Relaxed structures from a DFT study of interstitial H in amorphous In2O3

They can include metastable forms and reference structures, such as a clean host or a free molecule. Learned potentials proposed many of the starting structures, and made any amorphous part.

A periodic cell (1 H, 72 In and 108 O atoms, charge -1), relaxed in HSE06:
181
Lattice="13.4625 0 0 0 13.4625 0 0 0 13.4625" pbc="T T T"
O 11.86 6.727 0.016
In 1.366 2.827 0.15
In 5.095 3.142 0.214
O 9.495 4.723 0.27
O 12.474 9.715 0.321
In 12.709 0.307 0.441
O 1.188 7.225 0.437
O 7.362 7.15 0.373
In 6.925 13.152 0.525
In 4.969 10.318 0.652
O 13.194 4.028 0.844
In 5.383 6.913 0.839
O 5.346 1.073 0.914
O 8.239 1.391 0.909
O 11.28 1.629 1.08
O 2.678 10.44 1.056
O 0.28 12.122 1.13
O 6.91 3.834 1.174
In 8.575 10.24 1.195
In 11.061 8.157 1.256
O 3.139 3.195 1.536
O 3.482 6.287 1.501
In 8.173 5.688 1.625
In 13.176 5.95 1.592
In 2.705 8.332 1.603
In 9.905 0.226 1.805
O 0.564 1.664 1.761
O 8.405 12.205 1.775
O 2.914 13.45 1.752
O 5.781 11.797 1.94
In 12.246 10.847 2.139
O 4.907 8.811 2.199
In 12.317 2.793 2.404
O 10.399 9.763 2.429
O 9.673 6.952 2.518
In 7.755 2.548 2.686
O 12.591 7.628 2.708
In 1.777 11.76 2.666
O 6.303 6.254 2.781
In 4.708 13.394 2.846
In 3.044 4.779 2.881
O 11.237 12.485 2.92
O 1.21 5.67 3.002
O 7.728 9.623 3.015
In 2.115 1.584 3.094
O 9.523 1.706 3.288
O 0.404 10.294 3.258
O 12.043 4.676 3.35
O 8.429 4.56 3.474
In 6.258 8.184 3.628
O 2.495 8.458 3.648
In 7.12 11.574 3.766
O 6.465 0.126 3.853
O 6.145 2.891 3.893
O 3.54 11.672 3.869
In 9.423 8.504 4.019
In 10.237 5.402 4.102
In 0.473 8.332 4.124
O 1.281 13.371 4.086
O 1.904 3.351 4.316
O 12.362 1.924 4.373
In 6.387 4.883 4.417
O 3.742 1.119 4.452
O 4.195 4.974 4.586
In 0.331 4.814 4.657
In 3.836 9.735 4.682
In 10.602 11.78 4.814
O 7.7 7.731 5.041
O 8.622 12.215 5.011
In 10.386 1.996 5.111
O 5.845 10.474 5.197
O 10.578 7.03 5.251
O 4.878 7.93 5.325
In 6.285 1.466 5.415
O 10.211 9.823 5.381
In 13.184 0.319 5.484
O 12.52 11.816 5.481
In 2.922 12.843 5.52
O 1.296 6.565 5.559
O 10.266 3.989 5.802
In 3.258 3.049 5.889
In 3.433 6.508 5.884
O 8.316 1.896 5.987
O 13.125 8.8 5.998
O 2.398 10.235 6.116
O 10.674 0.21 6.18
O 6.742 4.518 6.435
O 13.071 4.363 6.473
In 11.116 8.477 6.627
In 6.79 8.638 6.651
In 0.3 10.727 6.724
O 1.259 12.689 6.717
O 4.916 2.23 6.789
In 8.636 13.357 6.78
O 6.595 13.387 6.981
In 8.552 3.758 7.088
O 1.982 2.017 7.162
O 3.659 4.833 7.246
O 4.081 12.599 7.211
In 5.827 11.407 7.268
In 11.354 5.069 7.404
O 12.861 1.118 7.478
In 0.645 7.246 7.477
O 7.625 10.404 7.529
O 2.845 7.489 7.693
In 0.284 3.004 7.889
O 12.048 6.993 7.929
O 5.031 9.52 7.929
In 5.409 3.932 8.042
O 9.439 5.475 7.964
In 2.943 9.61 8.013
O 7.133 7.5 8.313
In 11.492 13.189 8.273
In 5.109 0.598 8.413
O 0.826 9.159 8.409
O 12.679 11.478 8.441
O 9.511 12.538 8.448
In 1.603 0.231 8.455
O 10.317 9.029 8.469
O 9.094 2.508 8.693
O 1.009 5.528 8.782
O 12.054 3.84 9.003
In 9.07 10.559 9.06
O 5.966 2.221 9.229
In 2.973 5.93 9.175
O 2.282 11.19 9.28
O 6.824 4.725 9.397
In 8.348 6.2 9.549
O 5.639 12.273 9.633
O 3.377 0.707 9.664
In 5.949 8.52 9.662
In 11.32 7.79 9.788
O 1.05 2.834 9.868
O 4.058 4.279 9.964
In 0.303 10.489 9.967
O 11.41 0.728 10.246
In 7.644 2.841 10.19
In 10.633 2.806 10.167
O 4.422 7.089 10.183
In 0.124 4.653 10.539
O 7.608 9.71 10.467
In 3.746 11.957 10.49
In 2.977 2.607 10.574
In 0.087 0.333 10.728
O 9.313 4.454 10.82
O 4.664 9.941 10.815
O 10.036 11.322 10.829
O 12.437 6.369 10.938
O 6.931 7.002 11.042
O 9.677 7.214 10.979
O 12.327 9.158 10.969
In 5.653 5.311 11.081
O 1.953 6.854 11.26
In 3.282 8.498 11.386
In 6.59 11.297 11.375
O 9.134 1.846 11.501
In 9.768 13.279 11.531
O 13.174 11.792 11.599
O 1.454 9.502 11.698
O 11.918 3.778 11.775
O 6.567 3.385 11.977
O 1.664 4.243 12.112
In 10.628 5.557 12.127
O 2.472 12.507 12.058
O 7.805 12.779 12.146
In 0.046 7.816 12.194
In 8.095 8.324 12.174
In 11.334 10.637 12.265
O 0.348 1.309 12.503
O 3.477 2.116 12.528
H 12.209 3.485 12.658
O 5.104 12.08 12.75
O 4.687 5.232 12.929
In 2.623 5.843 12.987
In 1.227 11.095 13.012
In 8.395 3.101 13.083
O 9.72 9.208 13.235
O 6.946 9.988 13.236
In 3.703 0.165 13.275
O 4.104 8.338 13.279
O 10.913 12.647 13.27

A periodic cell (72 In and 108 O atoms), relaxed in r2SCAN:
180
Lattice="13.4625 0 0 0 13.4625 0 0 0 13.4625" pbc="T T T"
In 1.449 2.802 0.009
O 11.894 6.704 0.128
In 5.076 3.131 0.263
O 12.468 9.718 0.305
O 9.528 4.744 0.386
O 7.33 7.214 0.391
In 12.712 0.358 0.575
O 1.174 7.528 0.552
In 4.966 10.307 0.552
In 6.991 13.231 0.604
O 0.968 4.689 0.652
O 5.325 1.026 0.829
In 5.324 6.915 0.75
O 8.283 1.435 1.003
O 11.209 1.673 0.998
O 2.714 10.508 1.027
O 6.926 3.847 1.175
In 8.571 10.226 1.214
O 0.273 12.135 1.153
In 11.023 8.155 1.321
O 3.444 6.375 1.491
O 3.249 3.129 1.619
In 8.138 5.737 1.642
O 2.858 0.037 1.699
In 13.286 6.104 1.668
In 2.713 8.427 1.694
In 9.917 0.212 1.82
O 0.397 1.975 1.762
O 5.731 11.857 1.799
O 8.418 12.201 1.804
O 4.9 8.821 2.118
In 12.311 10.805 2.183
O 10.405 9.827 2.488
In 11.974 2.644 2.619
O 9.652 6.984 2.551
In 7.884 2.636 2.736
O 6.264 6.242 2.748
In 1.818 11.774 2.651
In 4.685 0.018 2.783
In 2.963 4.826 2.814
O 12.507 7.685 2.834
O 11.347 12.552 2.896
In 2.053 1.672 3.002
O 7.694 9.617 3.013
O 12.095 4.664 3.182
O 1.231 5.937 3.192
O 0.531 10.201 3.192
O 9.784 1.883 3.303
O 8.45 4.61 3.495
In 6.219 8.171 3.59
In 7.057 11.576 3.721
O 6.473 0.154 3.771
O 2.584 8.447 3.789
O 6.223 2.904 3.902
O 3.572 11.71 3.873
O 1.262 13.423 3.996
In 10.287 5.401 4.098
In 9.416 8.498 4.066
In 0.53 8.258 4.196
O 1.869 3.41 4.259
O 3.727 1.204 4.384
In 6.383 4.921 4.428
O 12.366 1.933 4.522
O 4.175 4.964 4.54
In 0.324 4.823 4.681
In 10.643 11.704 4.747
In 3.849 9.78 4.811
O 8.652 12.202 4.845
O 7.693 7.676 5.01
O 5.833 10.526 5.186
In 10.401 1.932 5.314
O 10.631 7.004 5.29
O 4.932 7.924 5.321
In 6.332 1.463 5.402
O 12.608 11.696 5.361
In 2.93 12.952 5.443
In 13.165 0.241 5.45
O 10.184 9.807 5.452
O 1.28 6.56 5.675
In 3.324 3.103 5.781
O 10.289 3.994 5.822
In 3.426 6.557 5.834
O 10.643 0.004 6.148
O 8.366 1.804 6.069
O 13.199 8.825 6.085
O 2.483 10.296 6.303
O 6.815 4.5 6.427
O 13.069 4.301 6.467
In 6.846 8.614 6.644
In 11.179 8.47 6.654
O 1.245 12.786 6.657
In 8.594 13.127 6.722
O 4.924 2.196 6.76
In 0.381 10.768 6.772
O 6.552 13.28 6.853
O 2.081 2.082 7.145
In 8.602 3.74 7.16
O 3.749 4.852 7.165
O 12.65 1.166 7.339
In 5.768 11.36 7.287
O 3.992 12.751 7.258
In 11.409 5.056 7.447
O 7.682 10.471 7.417
In 0.689 7.263 7.582
O 2.872 7.464 7.744
In 0.28 2.846 7.847
O 5.102 9.427 7.787
In 5.485 3.868 7.997
O 12.091 7.002 8.001
O 9.504 5.476 8.065
In 3.01 9.591 8.217
In 2.137 0.152 8.318
O 7.15 7.48 8.332
In 11.411 13.229 8.252
In 5.311 0.57 8.452
O 10.302 9.066 8.466
O 0.91 9.192 8.533
O 12.7 11.586 8.452
O 9.437 12.563 8.527
O 9.346 2.579 8.754
O 1.045 5.38 8.806
O 6.426 2.15 8.923
O 12.246 3.796 9.017
In 3.042 5.716 9.033
In 8.993 10.545 9.056
O 2.097 11.602 9.248
O 6.816 4.717 9.411
O 5.678 12.109 9.539
O 1.082 1.544 9.633
In 8.323 6.191 9.619
In 5.814 8.382 9.637
O 3.667 0.661 9.784
O 4.121 4.021 9.817
In 11.232 7.84 9.829
In 0.241 10.531 9.992
In 7.784 2.886 10.217
O 4.307 6.872 10.238
O 4.047 9.705 10.201
O 11.434 0.694 10.261
In 10.777 2.888 10.304
O 7.436 9.67 10.418
In 3.738 11.884 10.533
In 2.893 2.483 10.564
In 0.024 4.823 10.595
In 13.429 0.316 10.873
O 9.774 11.304 10.944
O 9.189 4.48 10.961
O 12.348 6.526 10.997
O 9.606 7.238 11.044
O 12.209 9.274 10.984
In 5.582 5.199 11.09
O 6.81 6.987 11.074
In 6.755 11.399 11.347
O 1.67 6.753 11.419
In 3.081 8.3 11.386
O 9.219 1.887 11.571
O 1.683 3.92 11.57
O 13.103 11.848 11.588
In 9.757 13.327 11.552
O 1.375 9.546 11.67
O 11.95 3.874 11.751
O 6.524 3.324 11.974
O 2.329 12.579 12.003
O 7.718 13 12.149
In 10.67 5.514 12.208
In 8.041 8.325 12.163
In 13.385 7.956 12.329
In 11.219 10.657 12.311
O 4.92 11.881 12.424
O 0.39 1.249 12.602
O 3.414 2.091 12.574
O 4.541 5.163 12.925
In 1.198 11.11 13.022
In 8.399 3.167 13.097
In 2.417 5.746 13.081
O 4.192 8.425 13.124
In 3.68 0.108 13.214
O 6.996 10.083 13.181
O 9.716 9.179 13.271
O 10.88 12.652 13.294
